Relaxed crystal structures

LaNi3ZnAl (P2/m), relaxed in r2SCAN:
{"group": "P2/m", "cell": {"a": 5.053, "b": 4.042, "c": 5.214, "beta": 118.98}, "sites": [["La", "1a", 0, 0, 0], ["Ni", "1h", 0.5, 0.5, 0.5], ["Ni", "2m", 0.3265, 0, 0.6559], ["Zn", "1e", 0.5, 0.5, 0], ["Al", "1f", 0, 0.5, 0.5]]}

La2Ni8Zn9 (R-3m), relaxed in r2SCAN:
{"group": "R-3m", "cell": {"a": 8.753, "c": 12.344}, "sites": [["La", "6c", 0, 0, 0.3373], ["Ni", "6c", 0, 0, 0.096], ["Zn", "9d", 0.5, 0, 0.5], ["Ni", "18f", 0.2856, 0, 0], ["Zn", "18h", 0.5036, 0.4964, 0.1573]]}

LaNi3Al2 (P6/mmm), relaxed in r2SCAN:
{"group": "P6/mmm", "cell": {"a": 5.347, "c": 3.786}, "sites": [["La", "1a", 0, 0, 0], ["Al", "2c", "1/3", "2/3", 0], ["Ni", "3g", 0.5, 0, 0.5]]}

La2Ni11Al6 (R-3m), relaxed in r2SCAN:
{"group": "R-3m", "cell": {"a": 8.863, "c": 11.65}, "sites": [["La", "6c", 0, 0, 0.3427], ["Ni", "6c", 0, 0, 0.1012], ["Ni", "9d", 0.5, 0, 0.5], ["Al", "18f", 0.2931, 0, 0], ["Ni", "18h", 0.5039, 0.4961, 0.1533]]}

La2Ni9Zn2Al6 (R-3m), relaxed in r2SCAN:
{"group": "R-3m", "cell": {"a": 8.852, "c": 11.937}, "sites": [["La", "6c", 0, 0, 0.3653], ["Zn", "6c", 0, 0, 0.1131], ["Ni", "9d", 0.5, 0, 0.5], ["Al", "18f", 0.3059, 0, 0], ["Ni", "18h", 0.5045, 0.4955, 0.1574]]}

La2Ni6Zn11 (R-3m), relaxed in r2SCAN:
{"group": "R-3m", "cell": {"a": 8.823, "c": 12.535}, "sites": [["La", "6c", 0, 0, 0.3439], ["Zn", "6c", 0, 0, 0.0944], ["Zn", "9d", 0.5, 0, 0.5], ["Ni", "18f", 0.2902, 0, 0], ["Zn", "18h", 0.5021, 0.4979, 0.1551]]}

La2Ni6Zn9Al2 (R-3m), relaxed in r2SCAN:
{"group": "R-3m", "cell": {"a": 8.774, "c": 12.817}, "sites": [["La", "6c", 0, 0, 0.3429], ["Al", "6c", 0, 0, 0.0962], ["Zn", "9d", 0.5, 0, 0.5], ["Ni", "18f", 0.2813, 0, 0], ["Zn", "18h", 0.5, 0.5, 0.1548]]}

La2Ni6Zn11 (R32), relaxed in r2SCAN:
{"group": "R32", "cell": {"a": 8.75, "c": 12.735}, "sites": [["La", "6c", 0, 0, 0.3448], ["Zn", "6c", 0, 0, 0.1006], ["Ni", "9e", 0.5082, 0, 0.5], ["Ni", "9d", 0.2897, 0, 0], ["Zn", "9d", 0.7215, 0, 0], ["Zn", "18f", 0.5155, 0.5015, 0.152]]}

La2Ni9Zn8 (R-3m), relaxed in r2SCAN:
{"group": "R-3m", "cell": {"a": 8.498, "c": 12.838}, "sites": [["La", "6c", 0, 0, 0.3356], ["Zn", "6c", 0, 0, 0.0929], ["Ni", "9d", 0.5, 0, 0.5], ["Ni", "18f", 0.2928, 0, 0], ["Zn", "18h", 0.5035, 0.4965, 0.1577]]}

La2Ni9Zn8 (R-3m), relaxed in r2SCAN:
{"group": "R-3m", "cell": {"a": 8.718, "c": 12.131}, "sites": [["La", "6c", 0, 0, 0.3618], ["Zn", "6c", 0, 0, 0.1127], ["Ni", "9d", 0.5, 0, 0.5], ["Zn", "18f", 0.3011, 0, 0], ["Ni", "18h", 0.5045, 0.4955, 0.1577]]}

La2Zn8Al9 (R-3m), relaxed in r2SCAN:
{"group": "R-3m", "cell": {"a": 9.396, "c": 13.053}, "sites": [["La", "6c", 0, 0, 0.3412], ["Zn", "6c", 0, 0, 0.0992], ["Al", "9d", 0.5, 0, 0.5], ["Zn", "18f", 0.2925, 0, 0], ["Al", "18h", 0.4989, 0.5011, 0.1538]]}

La2Zn9Al8 (R-3m), relaxed in r2SCAN:
{"group": "R-3m", "cell": {"a": 9.142, "c": 13.548}, "sites": [["La", "6c", 0, 0, 0.3362], ["Al", "6c", 0, 0, 0.0978], ["Zn", "9d", 0.5, 0, 0.5], ["Al", "18f", 0.2948, 0, 0], ["Zn", "18h", 0.4961, 0.5039, 0.1537]]}

La2Ni12Zn2Al3 (R32), relaxed in r2SCAN:
{"group": "R32", "cell": {"a": 8.583, "c": 12.063}, "sites": [["La", "6c", 0, 0, 0.3542], ["Zn", "6c", 0, 0, 0.1047], ["Ni", "9e", 0.4992, 0, 0.5], ["Ni", "9d", 0.2863, 0, 0], ["Al", "9d", 0.7126, 0, 0], ["Ni", "18f", 0.5055, 0.4989, 0.1536]]}

La2Ni12Zn5 (R32), relaxed in r2SCAN:
{"group": "R32", "cell": {"a": 8.508, "c": 12.191}, "sites": [["La", "6c", 0, 0, 0.3522], ["Zn", "6c", 0, 0, 0.1029], ["Ni", "9e", 0.4994, 0, 0.5], ["Ni", "9d", 0.2919, 0, 0], ["Zn", "9d", 0.7079, 0, 0], ["Ni", "18f", 0.5055, 0.4988, 0.1553]]}
